Relaxed point defects in OsIrVZn (P4/nmm)

Each is one defect in a periodic cell, named by the atoms that it adds and removes. Nearby atoms may have rearranged, and its site needn't be the most stable one. Unless it was free, the lattice is the bulk crystal's, which may come from another functional.

One interstitial H atom (HIr8Os8V8Zn8), relaxed in r2SCAN with the lattice free:
33
Lattice="-8.5977 -8.5977 0 -8.6643 -17.129 -0.0005 -21.4947 -21.494 5.9907" pbc="T T T"
Os -14.029 -20.358 0.003
Os -11.902 -18.232 0.003
Os -9.722 -16.052 0.003
Os -7.611 -13.94 0.003
Os -7.563 -9.654 0.013
Os -5.411 -7.502 0.013
V -20.497 -28.959 1.432
V -16.213 -24.645 1.413
V -16.175 -20.406 1.411
V -11.855 -16.085 1.411
Zn -18.394 -26.802 1.498
Zn -18.326 -22.532 1.534
Zn -14.056 -22.464 1.498
Zn -14.022 -18.239 1.526
Ir -24.775 -31.122 2.994
Ir -22.65 -28.962 3.004
Ir -20.494 -26.806 3.004
Ir -18.334 -24.68 2.994
Ir -20.443 -22.541 2.999
Ir -18.317 -20.415 2.999
Ir -16.273 -18.371 2.999
H -15.098 -17.163 2.982
Ir -13.89 -15.987 2.999
Zn -29.099 -37.553 4.463
Zn -29.031 -33.282 4.499
Zn -24.805 -33.248 4.473
Zn -24.772 -29.022 4.499
V -31.249 -39.679 4.586
V -26.972 -35.402 4.586
V -26.929 -31.125 4.565
V -22.617 -26.839 4.581
Os -31.198 -33.301 5.985
Os -24.752 -26.855 5.985
